Relaxed structures from a DFT study of Al on Zr's site paired with one Zr vacancy in Al3Zr (I4/mmm)

They can include metastable forms and reference structures, such as a clean host or a free molecule. Learned potentials proposed many of the starting structures, and made any amorphous part.

A periodic cell (Al97Zr30), relaxed in r2SCAN:
127
Lattice="8.0032 -8.0032 0 -8.0032 -8.0032 0 0 0 -17.2244" pbc="T T T"
Al -0.007 -14 -17.221
Al -6.009 -8 -17.215
Al 6 -8.001 -17.221
Al -0.009 -1.997 -17.219
Zr 0 -12.003 -15.19
Zr 3.997 -11.999 -15.217
Zr -4.009 -7.998 -15.191
Zr -0.004 -8 -15.159
Zr 3.998 -8.001 -15.19
Zr 7.998 -7.999 -15.182
Zr -0.003 -3.998 -15.19
Zr 3.997 -4.003 -15.211
Al -1.998 -9.994 -15.081
Al 1.99 -9.992 -15.07
Al 5.999 -9.999 -15.05
Al -1.998 -6.005 -15.081
Al 1.989 -6.008 -15.068
Al 1.996 -14.001 -15.045
Al 5.999 -6.001 -15.05
Al 1.996 -1.998 -15.047
Al 0.001 -14 -12.916
Al -2.005 -12.005 -12.933
Al 1.998 -11.996 -12.92
Al -4.009 -10.006 -12.935
Al 0.004 -10.005 -12.925
Al 3.997 -9.997 -12.921
Al -6.006 -8 -12.921
Al -2.01 -7.999 -12.941
Al 2.001 -8.001 -12.911
Al 6.001 -8 -12.915
Al -4.01 -5.992 -12.934
Al 0.002 -5.995 -12.924
Al 3.997 -6.002 -12.92
Al -2.003 -3.991 -12.933
Al 1.998 -4.002 -12.921
Al 0.002 -1.998 -12.919
Al -4.001 -12.002 -10.764
Al -0.002 -11.989 -10.755
Al 4.006 -11.997 -10.779
Al -7.994 -7.998 -10.768
Al -3.983 -7.997 -10.771
Al -0.021 -8.001 -10.77
Al 4 -8.001 -10.773
Al -0.001 -4.005 -10.762
Zr -1.998 -14.003 -10.66
Zr -2.007 -10.017 -10.728
Zr 6.007 -9.994 -10.663
Zr -2.005 -5.978 -10.728
Zr 2.002 -2.001 -10.651
Zr 2.002 -13.996 -10.648
Zr 2.003 -9.995 -10.647
Zr 2.001 -6.007 -10.645
Al 0.012 -13.993 -8.614
Al 2.004 -11.994 -8.602
Al -1.985 -11.936 -8.593
Al -3.924 -9.982 -8.601
Al 4.016 -10.005 -8.614
Al -5.942 -8 -8.604
Al -1.995 -8.011 -8.646
Al 1.901 -8.008 -8.552
Al 6.02 -8 -8.623
Al -0.082 -6.051 -8.57
Al -3.913 -6 -8.595
Al 4.011 -6.003 -8.615
Al -1.986 -4.055 -8.602
Al 1.995 -4.005 -8.603
Al 0.016 -2.015 -8.605
Al -0.1 -9.953 -8.526
Zr -1.97 -14.016 -6.578
Zr -5.958 -9.995 -6.566
Zr 2.07 -10.038 -6.552
Zr -5.977 -6.004 -6.578
Zr 2.03 -5.98 -6.553
Zr -1.975 -1.995 -6.58
Al -0.024 -11.933 -6.47
Al -3.753 -7.844 -6.483
Al -3.875 -4.113 -6.485
Al -0.117 -4.146 -6.463
Al 4.013 -4.017 -6.5
Al -7.961 -8.009 -6.441
Al 4.018 -8.005 -6.439
Al -2.206 -10.061 -6.275
Zr -0.344 -7.977 -6.297
Al 0.022 -14.006 -4.315
Al -2.021 -12.06 -4.275
Al 2.016 -12.001 -4.314
Al 0.008 -10.062 -4.278
Al 4 -10.009 -4.304
Al -5.987 -7.997 -4.319
Al 2.034 -8.007 -4.325
Al 6.02 -8.004 -4.304
Al -4.054 -5.968 -4.288
Al 4.002 -6.001 -4.299
Al -2.012 -3.953 -4.294
Al 2.005 -3.996 -4.307
Al 0.02 -2.001 -4.317
Al -4.093 -10.033 -4.236
Al 0.017 -5.954 -4.233
Al -2.104 -8 -4.141
Al 1.995 -13.989 -2.196
Al 1.978 -9.979 -2.162
Al 5.996 -9.998 -2.2
Al 0.048 -8.018 -2.25
Al 1.968 -6.029 -2.155
Al 5.998 -6.006 -2.171
Al 1.989 -2.007 -2.152
Zr -0.013 -12.013 -2.059
Al -1.977 -9.971 -2.121
Al -1.964 -6.036 -2.132
Zr -0.002 -16.002 -2.025
Zr 4.004 -11.999 -2.038
Zr -4.033 -8 -2.038
Zr 4.014 -7.998 -2.05
Zr -0.006 -3.981 -2.05
Zr 3.994 -4.011 -2.025
Al -0.004 -9.942 -0.051
Al 1.935 -8.003 -0.054
Al -0.004 -6.061 -0.051
Al -1.993 -11.993 -0.012
Al 1.985 -11.987 -0.021
Al -3.997 -9.995 -0.007
Al 3.99 -9.988 -0.018
Al -1.948 -8.002 -0.045
Al -3.996 -6.007 -0.013
Al 3.988 -6.014 -0.012
Al -1.993 -4.006 -0.015
Al 1.984 -4.013 -0.011

A periodic cell (Al97Zr30), relaxed in r2SCAN:
127
Lattice="8.0032 -8.0032 0 -8.0032 -8.0032 0 0 0 -17.2244" pbc="T T T"
Al -0.014 -14.014 -17.207
Al -6.011 -8.014 -17.204
Al 5.993 -8.014 -17.208
Al -0.014 -2.014 -17.207
Zr -0.007 -12.019 -15.177
Zr 3.993 -12.011 -15.2
Zr -4.013 -8.014 -15.184
Zr -0.008 -8.014 -15.17
Zr 3.997 -8.014 -15.172
Zr -0.007 -4.009 -15.177
Zr 3.993 -4.018 -15.2
Zr -0.006 -0.011 -15.17
Al -2.001 -10.01 -15.073
Al 1.985 -10.005 -15.059
Al -2.001 -6.019 -15.073
Al 1.985 -6.024 -15.059
Al -6.01 -6.011 -15.037
Al 5.995 -6.016 -15.045
Al -2.008 -2.009 -15.045
Al 1.993 -2.014 -15.037
Al -0.003 -14.016 -12.911
Al -2.008 -12.021 -12.925
Al 1.997 -12.01 -12.912
Al -4.011 -10.023 -12.929
Al 0 -10.02 -12.92
Al 3.994 -10.013 -12.91
Al -6.009 -8.014 -12.915
Al -2.014 -8.014 -12.939
Al 1.999 -8.014 -12.905
Al 5.997 -8.014 -12.91
Al -4.011 -6.005 -12.929
Al 0 -6.008 -12.92
Al 3.994 -6.016 -12.91
Al -2.008 -4.008 -12.925
Al 1.997 -4.018 -12.912
Al -0.003 -2.013 -12.911
Al -0.003 -12.006 -10.757
Al -3.984 -8.014 -10.772
Al -0.027 -8.014 -10.765
Al 3.999 -8.014 -10.773
Al -4.001 -4.009 -10.762
Al -0.003 -4.022 -10.757
Al 4.002 -4.017 -10.762
Al 0.007 -0.011 -10.762
Zr -2.008 -10.036 -10.724
Zr -2.008 -5.993 -10.724
Zr 1.999 -10.008 -10.636
Zr -6.003 -6.008 -10.636
Zr 1.999 -6.02 -10.636
Zr 6.005 -6.017 -10.647
Zr -1.998 -2.008 -10.647
Zr 2 -2.017 -10.636
Al 0.015 -14.007 -8.598
Al -1.981 -11.952 -8.584
Al 1.997 -12.008 -8.595
Al -3.913 -10 -8.596
Al 4.012 -10.008 -8.606
Al -5.951 -8.014 -8.602
Al -2.002 -8.014 -8.634
Al 6.018 -8.014 -8.607
Al -3.913 -6.029 -8.596
Al 4.012 -6.02 -8.606
Al -1.981 -4.077 -8.584
Al 1.997 -4.021 -8.595
Al 0.015 -2.022 -8.598
Al -0.105 -9.972 -8.532
Al 1.893 -8.014 -8.544
Al -0.106 -6.057 -8.532
Zr -1.969 -14.027 -6.564
Zr -5.963 -9.999 -6.559
Zr -5.962 -6.03 -6.559
Zr -1.969 -2.002 -6.564
Zr 2.053 -10.037 -6.546
Al -3.823 -8.015 -6.471
Zr 2.052 -5.991 -6.546
Al -3.992 -4.003 -6.491
Al 4.011 -4.023 -6.492
Al -0.007 -11.963 -6.432
Al -7.963 -8.014 -6.421
Al 4.014 -8.014 -6.399
Al -0.007 -4.066 -6.432
Al -2.145 -10.148 -6.25
Zr -0.325 -8.014 -6.289
Al -2.146 -5.882 -6.25
Al 0.02 -14.021 -4.296
Al 2.01 -12.014 -4.289
Al 3.995 -10.018 -4.283
Al -5.992 -8.014 -4.294
Al 2.022 -8.014 -4.312
Al 6.014 -8.014 -4.289
Al 3.995 -6.01 -4.283
Al 2.01 -4.015 -4.289
Al 0.019 -2.008 -4.296
Al -2.022 -12.077 -4.247
Al -4.077 -10.053 -4.227
Al -0.002 -10.064 -4.238
Al -4.077 -5.975 -4.227
Al -0.002 -5.965 -4.238
Al -2.022 -3.951 -4.247
Al -2.078 -8.014 -4.121
Al 5.991 -10.007 -2.151
Al 5.991 -6.021 -2.151
Al 1.988 -14.004 -2.145
Al -1.946 -9.96 -2.101
Al 1.909 -9.928 -2.128
Al -1.946 -6.069 -2.101
Al 1.909 -6.101 -2.128
Al 1.988 -2.024 -2.145
Zr -0.011 -12.011 -2.044
Zr 3.984 -11.997 -2.016
Zr -4.015 -8.014 -2.031
Zr 3.983 -8.014 -2.042
Zr -0.011 -4.017 -2.044
Zr 3.984 -4.031 -2.016
Zr -0.006 -0.011 -2.012
Al -2.001 -12.011 -0.002
Al 1.979 -11.993 -0.002
Al -3.998 -10.013 0
Al -0.009 -9.963 -0.033
Al 3.978 -9.998 -0.001
Al -1.957 -8.014 -0.033
Al 1.938 -8.014 -0.032
Al -0.009 -6.066 -0.033
Al -3.998 -6.015 0
Al 3.978 -6.03 -0.001
Al -2.001 -4.018 -0.002
Al 1.979 -4.035 -0.002

A periodic cell (Al97Zr30), relaxed in r2SCAN:
127
Lattice="8.0032 -8.0032 0 -8.0032 -8.0032 0 0 0 -17.2244" pbc="T T T"
Al -1.994 -12.122 -17.156
Al -4.121 -9.995 -17.156
Al 0.16 -9.944 -17.147
Al -1.942 -7.842 -17.147
Zr 0.011 -15.994 -15.196
Zr 0.025 -12.01 -15.156
Zr 4.011 -11.994 -15.211
Zr -4.008 -7.977 -15.156
Zr 4.019 -7.991 -15.184
Zr 0.01 -3.983 -15.184
Zr 4 -4.002 -15.169
Al 2.012 -13.993 -15.059
Al -1.981 -9.982 -15.111
Al 6.012 -9.993 -15.069
Zr 0.029 -7.972 -15.127
Al 2.008 -5.993 -15.065
Al -1.991 -14.005 -15.023
Al -6.004 -9.993 -15.023
Al 2.02 -9.985 -15.016
Al -1.984 -5.981 -15.016
Al 0.013 -13.996 -12.923
Al -1.991 -11.994 -12.922
Al 2.013 -11.997 -12.918
Al -3.992 -9.992 -12.922
Al 0.009 -9.997 -12.912
Al 4.017 -9.994 -12.921
Al -5.995 -7.989 -12.923
Al -1.995 -7.992 -12.912
Al 2.017 -7.988 -12.908
Al 6.012 -7.996 -12.925
Al -3.996 -5.989 -12.919
Al 0.014 -5.985 -12.908
Al 4.01 -5.993 -12.919
Al -1.992 -3.984 -12.921
Al 2.008 -3.991 -12.919
Al 0.005 -1.99 -12.925
Al 0.008 -15.997 -10.803
Al -3.985 -11.987 -10.775
Al -0.001 -11.987 -10.776
Al -3.985 -8.002 -10.776
Al 0 -8.002 -10.762
Al 4.009 -7.993 -10.795
Al -3.994 -3.992 -10.798
Al 0.008 -3.992 -10.795
Zr -1.993 -14 -10.674
Zr 2.009 -13.996 -10.654
Zr -5.998 -9.994 -10.674
Zr -1.992 -9.993 -10.679
Zr 2.011 -9.994 -10.668
Zr 6.01 -9.995 -10.678
Zr -1.993 -5.991 -10.668
Zr 2.007 -5.994 -10.648
Al 6.006 -8.002 -8.65
Al 0 -1.995 -8.65
Al 0.002 -13.981 -8.636
Al 1.993 -11.99 -8.631
Al -1.993 -11.944 -8.595
Al -3.942 -9.995 -8.595
Al -0.048 -9.997 -8.584
Al 4.012 -9.994 -8.643
Al -5.979 -7.999 -8.636
Al -1.995 -8.05 -8.584
Al 1.997 -8 -8.623
Al -3.988 -6.008 -8.63
Al 0.002 -6.005 -8.623
Al 4.012 -5.985 -8.631
Al -1.992 -3.989 -8.643
Al 2.017 -3.99 -8.631
Zr 2.029 -9.996 -6.612
Zr -5.997 -5.995 -6.616
Zr -1.995 -5.973 -6.612
Zr 2.003 -5.998 -6.598
Zr 6.011 -6.025 -6.629
Zr -1.991 -1.989 -6.604
Zr 1.977 -1.99 -6.629
Al -3.932 -11.934 -6.544
Al -0.06 -11.929 -6.51
Al -3.927 -8.062 -6.51
Al -0.066 -8.068 -6.482
Al -7.994 -7.992 -6.477
Al -3.997 -3.996 -6.483
Al 4.002 -7.992 -6.447
Al 0.01 -3.999 -6.447
Al -2.001 -12.37 -4.433
Al -4.369 -10.002 -4.433
Al 0.313 -9.997 -4.405
Al -1.996 -7.689 -4.405
Al 0.061 -14.026 -4.348
Al 2.04 -12.036 -4.34
Al 4.001 -10.003 -4.313
Al 2.056 -7.956 -4.32
Al 6.007 -7.991 -4.327
Al -6.025 -7.941 -4.348
Al -4.034 -5.962 -4.34
Al 3.95 -6.025 -4.329
Al 0.046 -5.946 -4.319
Al 1.977 -4.052 -4.329
Al -2.002 -4.001 -4.313
Al 0.011 -1.995 -4.327
Al -2.041 -10.042 -3.66
Al 2.015 -13.99 -2.16
Al 6.005 -10 -2.194
Al 6.006 -6.009 -2.16
Al 1.992 -1.996 -2.16
Zr 4.012 -11.992 -2.054
Zr -3.938 -11.94 -2.094
Zr -0.054 -11.931 -2.1
Al 1.919 -9.879 -2.142
Zr -3.93 -8.055 -2.099
Zr 4.02 -7.996 -2.052
Al -1.878 -6.082 -2.142
Al 1.927 -6.075 -2.125
Zr 0.005 -3.981 -2.052
Zr 0.004 -16.001 -2.046
Al -1.933 -9.935 -1.299
Al 0.023 -13.985 -0.015
Al 1.996 -11.995 -0.03
Al 3.982 -9.984 -0.02
Al -5.983 -7.979 -0.015
Al 1.97 -7.967 -0.032
Al 6.01 -7.978 -0.003
Al -3.994 -6.006 -0.03
Al 0.035 -6.031 -0.032
Al 3.987 -5.992 -0.024
Al -1.982 -4.02 -0.02
Al 2.01 -4.014 -0.024
Al 0.023 -1.992 -0.003

A periodic cell (Al97Zr30), relaxed in r2SCAN:
127
Lattice="8.0032 -8.0032 0 -8.0032 -8.0032 0 0 0 -17.2244" pbc="T T T"
Al 2.002 -12.002 -17.219
Al 4.004 -10.005 -17.216
Al 2.002 -8.007 -17.219
Al 6.004 -8.004 -17.221
Al -1.999 -4.002 -17.221
Zr 0.004 -12.002 -15.181
Zr 3.998 -12.003 -15.177
Zr -4.005 -8.006 -15.201
Zr 0.004 -8.007 -15.181
Zr 3.998 -8.006 -15.177
Zr 0.003 -4.001 -15.192
Zr 3.998 -4 -15.201
Zr 0.003 -0.002 -15.192
Al -2.001 -6.003 -15.059
Al 6.002 -6.003 -15.059
Al 1.999 -2.001 -15.055
Al 2.001 -14.002 -15.016
Al -1.998 -10.005 -15.046
Al 2.002 -10.005 -14.987
Al 5.999 -10.004 -15.02
Al 2.001 -6.007 -15.016
Al -0.012 -14.002 -12.906
Al -2.006 -12.014 -12.923
Al 2.002 -12.019 -12.896
Al -4.006 -10.005 -12.938
Al -0.022 -10.004 -12.907
Al 4.012 -10.005 -12.898
Al -6.006 -8.001 -12.921
Al -2.006 -7.995 -12.923
Al 2.002 -7.99 -12.896
Al 5.997 -7.995 -12.906
Al -3.997 -5.998 -12.907
Al -0.012 -6.007 -12.906
Al 4.007 -6.008 -12.907
Al -2.006 -4.011 -12.906
Al 1.997 -4.005 -12.921
Al -0.006 -2.001 -12.921
Al -3.994 -12.004 -10.771
Al -3.994 -8.005 -10.771
Al 7.994 -7.997 -10.785
Al -0.009 -4.009 -10.785
Al 0.074 -11.898 -10.744
Al 3.907 -11.914 -10.747
Zr -2.017 -10.005 -10.713
Zr 5.997 -10.005 -10.66
Al 0.074 -8.111 -10.744
Al 3.907 -8.095 -10.748
Zr -2.002 -6.001 -10.665
Zr 6.001 -6.005 -10.665
Zr 1.992 -2.001 -10.661
Zr 1.994 -13.999 -10.638
Zr 1.994 -6.01 -10.638
Al 3.938 -10.005 -8.653
Al -0.005 -13.978 -8.616
Al -2.004 -11.938 -8.588
Al 1.989 -11.938 -8.636
Al -3.934 -10.005 -8.58
Al -0.042 -10.005 -8.575
Al -2.004 -8.071 -8.587
Al 1.989 -8.071 -8.636
Al -5.991 -8.011 -8.606
Al 5.986 -8.01 -8.631
Al -4.001 -5.999 -8.618
Al -0.005 -6.031 -8.616
Al 4.002 -6.007 -8.618
Al -2.017 -3.996 -8.631
Al 2.012 -3.994 -8.606
Al -0.004 -2.001 -8.617
Zr -5.997 -6.011 -6.57
Zr -1.999 -5.988 -6.582
Zr 2.006 -5.995 -6.57
Zr 6.004 -6.018 -6.582
Zr -1.998 -2.001 -6.57
Zr 1.993 -2.001 -6.572
Al -3.963 -11.97 -6.494
Al -0.014 -11.978 -6.471
Al 3.993 -12.002 -6.463
Zr 2.019 -10.005 -6.534
Al -7.999 -8.002 -6.451
Al -3.962 -8.039 -6.494
Al -0.015 -8.031 -6.471
Al 3.993 -8.007 -6.463
Al 0.004 -4.004 -6.451
Al -1.96 -10.006 -6.356
Al 0.013 -14.015 -4.318
Al -1.993 -12.041 -4.323
Al 2.012 -12.019 -4.308
Al -4.027 -10.005 -4.328
Al 0.045 -10.005 -4.304
Al 4.007 -10.005 -4.296
Al -6.001 -7.997 -4.325
Al -1.993 -7.968 -4.324
Al 2.012 -7.99 -4.308
Al 6.006 -8.002 -4.307
Al -4.004 -6.003 -4.321
Al 0.013 -5.994 -4.318
Al 3.999 -6.003 -4.321
Al -1.998 -4.003 -4.307
Al 2.002 -4.009 -4.325
Al 0.004 -2.001 -4.31
Al -1.993 -10.005 -2.18
Al 2.007 -10.005 -2.166
Al -5.998 -6.005 -2.168
Al -1.997 -6 -2.183
Al 2.005 -6.001 -2.168
Al 6.006 -6.006 -2.182
Al -1.998 -2.001 -2.172
Al 2.001 -2.001 -2.19
Zr -3.995 -12.003 -2.062
Zr 0.004 -12.006 -2.052
Zr -3.995 -8.007 -2.062
Zr 0.004 -8.003 -2.052
Zr 4.006 -8.004 -2.031
Zr -3.997 -4.002 -2.031
Zr 0.002 -4.001 -2.037
Zr 0.002 -0.002 -2.037
Al 0 -14.004 -0.001
Al -1.997 -12.005 -0.008
Al -3.997 -10.005 -0.014
Al 0.002 -10.005 -0.002
Al -6 -8.005 -0.007
Al -1.997 -8.004 -0.008
Al -3.997 -6.004 -0.003
Al -0.001 -6.005 -0.001
Al 4.006 -6.002 -0.003
Al 2.003 -4.001 -0.007
Al -0.001 -2.001 -0.002

A periodic cell (Al97Zr30), relaxed in r2SCAN:
127
Lattice="8.0032 -8.0032 0 -8.0032 -8.0032 0 0 0 -17.2244" pbc="T T T"
Zr -0.001 -16 -15.187
Zr -0.001 -12.006 -15.201
Zr 4.001 -12.002 -15.194
Zr -4.002 -7.999 -15.193
Zr -0.001 -7.998 -15.201
Zr 4.001 -7.999 -15.193
Zr -0.001 -3.997 -15.184
Zr 4.001 -3.999 -15.194
Al -2.001 -10.001 -15.075
Al 1.999 -10.001 -15.075
Al 2.001 -14.004 -15.049
Al -6.004 -9.999 -15.049
Al 6.003 -9.999 -15.049
Al -2.001 -5.998 -15.042
Al 2 -5.998 -15.042
Al 6.001 -6.001 -15.049
Al -0.001 -14.008 -12.911
Al -2.005 -12.004 -12.929
Al 2.004 -12.004 -12.929
Al -4.002 -10.001 -12.926
Al -0.001 -9.999 -12.949
Al 4.001 -10.001 -12.926
Al -6.002 -7.998 -12.91
Al -2.001 -7.999 -12.926
Al 1.999 -7.999 -12.926
Al 6.001 -7.998 -12.91
Al -4.003 -6.001 -12.908
Al -0.001 -5.998 -12.91
Al 4.002 -6.001 -12.908
Al -2.001 -3.999 -12.908
Al 2 -3.999 -12.908
Al -0.001 -1.994 -12.909
Al -0.001 -15.997 -10.757
Al -0.001 -11.989 -10.775
Al -0.001 -3.999 -10.763
Al -3.996 -11.994 -10.743
Al 3.995 -11.994 -10.743
Zr -6.005 -9.998 -10.662
Zr -2.003 -10.005 -10.717
Zr 2.001 -10.005 -10.716
Zr 6.004 -9.998 -10.662
Al -3.992 -8.008 -10.749
Al -0.001 -8.023 -10.74
Al 3.991 -8.008 -10.749
Zr -2.001 -14.001 -10.635
Zr 2 -14.001 -10.635
Zr -2 -5.999 -10.64
Zr 1.998 -5.999 -10.64
Al 0 -13.944 -8.562
Al -1.98 -11.924 -8.558
Al 1.978 -11.923 -8.558
Al -3.929 -10.011 -8.575
Al -0.001 -10.01 -8.56
Al 3.927 -10.01 -8.575
Al -1.98 -8.097 -8.558
Al 1.979 -8.097 -8.558
Al -5.979 -8.009 -8.6
Al 5.978 -8.009 -8.6
Al -3.995 -6.015 -8.591
Al -0.001 -6.028 -8.596
Al 3.993 -6.015 -8.591
Al -2.011 -3.991 -8.609
Al 2.01 -3.991 -8.609
Al -0.001 -2 -8.621
Zr -5.97 -6.027 -6.562
Zr -1.995 -5.992 -6.563
Zr 1.993 -5.992 -6.563
Zr 5.969 -6.027 -6.563
Zr -1.977 -2.003 -6.564
Zr 1.976 -2.003 -6.564
Al -3.959 -11.972 -6.471
Al 3.958 -11.971 -6.471
Al -3.905 -8.092 -6.465
Al -0.001 -8.102 -6.485
Al 3.904 -8.092 -6.465
Al -0.001 -15.968 -6.441
Al -0.001 -4.012 -6.432
Al -1.865 -10.16 -6.345
Al 1.864 -10.159 -6.344
Al -0.001 -14.013 -4.349
Al -2.031 -12.061 -4.293
Al 2.029 -12.061 -4.293
Al -4.028 -10.008 -4.313
Al -0.001 -9.986 -4.27
Al 4.027 -10.008 -4.313
Al -5.997 -7.999 -4.316
Al -1.997 -7.963 -4.319
Al 1.996 -7.962 -4.319
Al 5.995 -7.999 -4.316
Al -3.989 -6.01 -4.321
Al -0.001 -5.992 -4.314
Al 3.987 -6.01 -4.321
Al -1.996 -4.008 -4.305
Al 1.994 -4.008 -4.305
Al -0.001 -1.994 -4.296
Al -2.008 -9.999 -2.179
Al 2.007 -9.998 -2.179
Al -5.999 -6.004 -2.174
Al -2.002 -5.995 -2.186
Al 2.001 -5.995 -2.186
Al 5.998 -6.003 -2.174
Al -1.996 -1.995 -2.186
Al 1.995 -1.995 -2.186
Zr -4.003 -11.997 -2.053
Zr -0.001 -11.996 -2.087
Zr 4.002 -11.997 -2.053
Zr -0.001 -8 -2.071
Zr -0.001 -15.998 -2.042
Zr -4.002 -8.002 -2.05
Zr 4.001 -8.002 -2.05
Zr -0.001 -3.995 -2.03
Al -0.001 -13.999 -0.012
Al -1.999 -12 -0.016
Al 1.998 -12 -0.016
Al -4.003 -9.999 -0.011
Al -0.001 -10.002 -0.019
Al 4.001 -9.999 -0.011
Al -6.003 -8 -0.006
Al -2.002 -8.004 -0.014
Al 2.001 -8.004 -0.014
Al 6.002 -8 -0.006
Al -4.004 -5.999 -0.009
Al -0.001 -6 -0.006
Al 4.002 -5.999 -0.009
Al -2.002 -3.992 -0.002
Al 2 -3.992 -0.002
Al -0.001 -1.995 0.001

A periodic cell (Al97Zr30), relaxed in r2SCAN:
127
Lattice="8.0032 -8.0032 0 -8.0032 -8.0032 0 0 0 -17.2244" pbc="T T T"
Zr 0 -12.004 -15.198
Zr -4.002 -8.002 -15.202
Zr -0.001 -8 -15.195
Zr 4.001 -8.002 -15.185
Zr -4 -4.001 -15.195
Zr 0 -4 -15.188
Zr 3.999 -4 -15.195
Zr 0 -0.001 -15.195
Al -2.002 -10.001 -15.063
Al 2.001 -10.002 -15.059
Al -6.002 -6.002 -15.063
Al -2.001 -6.001 -15.057
Al 6.002 -6.002 -15.059
Al 2.001 -1.999 -15.057
Al 2 -6.001 -15.036
Al -2.001 -2 -15.036
Al -0.004 -14.01 -12.931
Al -2.007 -12.007 -12.931
Al 2.006 -12 -12.931
Al -4.006 -10.002 -12.925
Al 0.003 -9.997 -12.931
Al 4 -10 -12.91
Al -6.002 -8.006 -12.925
Al -2.002 -7.998 -12.925
Al 2.003 -8.003 -12.91
Al 6 -8.001 -12.91
Al -3.998 -6.002 -12.925
Al -0.003 -6 -12.909
Al 4.002 -6.004 -12.91
Al -2.001 -4.003 -12.909
Al 2 -3.998 -12.909
Al 0.002 -2 -12.909
Al 0 -12.004 -10.781
Al 4.001 -8.002 -10.751
Al 0 -4 -10.766
Al -3.992 -11.993 -10.745
Zr -2.004 -10 -10.691
Zr 2.002 -10.001 -10.672
Al -7.994 -7.992 -10.745
Al -4.002 -8.002 -10.732
Al -0.01 -8.011 -10.745
Zr -6 -6.004 -10.691
Zr -2 -6 -10.671
Zr 6.001 -6.002 -10.672
Al -4.012 -4.01 -10.745
Zr 1.999 -2.001 -10.671
Zr 6.001 -10.002 -10.633
Zr 2.001 -6.002 -10.633
Al 0.048 -13.985 -8.588
Al 1.981 -12.052 -8.588
Al -1.982 -11.955 -8.588
Al -3.94 -9.994 -8.557
Al -0.049 -10.022 -8.588
Al 3.98 -10.012 -8.597
Al -2.01 -8.063 -8.557
Al 1.991 -8.023 -8.597
Al 6.012 -7.981 -8.597
Al -5.994 -7.94 -8.557
Al -4.064 -6.01 -8.557
Al -0.014 -6.017 -8.609
Al 4.022 -5.992 -8.597
Al -2.017 -4.014 -8.609
Al 2.016 -3.986 -8.609
Al 0.014 -1.984 -8.609
Zr -1.992 -13.995 -6.553
Zr 1.991 -10.012 -6.553
Zr -1.983 -5.983 -6.562
Zr 1.998 -5.999 -6.573
Zr -1.999 -2.001 -6.573
Zr 1.982 -2.017 -6.562
Al 0.051 -15.946 -6.468
Al 3.943 -12.055 -6.468
Al -3.943 -11.952 -6.468
Al -0.052 -8.06 -6.468
Al -4.001 -8.002 -6.48
Al 4.001 -8.002 -6.445
Al 0 -4 -6.435
Al 1.737 -13.741 -6.345
Al -1.736 -10.268 -6.345
Al -0.058 -14.016 -4.27
Al -2.013 -12.061 -4.27
Al 2.012 -11.946 -4.27
Al -4.015 -10.005 -4.343
Al 0.057 -9.991 -4.27
Al 4.01 -9.998 -4.311
Al -6.005 -8.015 -4.343
Al -1.999 -7.989 -4.343
Al 2.005 -7.993 -4.311
Al 5.998 -8.011 -4.311
Al -3.989 -5.999 -4.343
Al 0.003 -5.998 -4.31
Al 3.992 -6.005 -4.311
Al -1.998 -3.996 -4.31
Al 1.997 -4.004 -4.31
Al -0.004 -2.003 -4.309
Al -2.001 -10.003 -2.186
Al 2.01 -9.993 -2.15
Al -6.003 -6.001 -2.186
Al -2.001 -6 -2.213
Al 2 -6.001 -2.179
Al 5.992 -6.011 -2.15
Al -2.001 -2 -2.179
Al 2 -2 -2.213
Zr 0 -16.004 -2.054
Zr -4.001 -12.003 -2.054
Zr 0 -12.004 -2.059
Zr 4 -12.004 -2.054
Zr -4.002 -8.002 -2.082
Zr -0.001 -8.003 -2.054
Zr 4.001 -8.002 -2.032
Zr 0 -4 -2.032
Al -0.002 -14.005 -0.009
Al -2.002 -12.005 -0.009
Al 2.001 -12.002 -0.009
Al -4.005 -10 -0.019
Al 0.001 -10.002 -0.009
Al 3.999 -10.003 -0.003
Al -6 -8.005 -0.019
Al -2.004 -7.999 -0.019
Al 2 -8.005 -0.003
Al 6.002 -7.999 -0.003
Al -3.999 -6.004 -0.019
Al -0.005 -6.002 -0.006
Al 4.004 -6.001 -0.003
Al -2.002 -4.005 -0.006
Al 2.001 -3.995 -0.006
Al 0.005 -1.999 -0.006
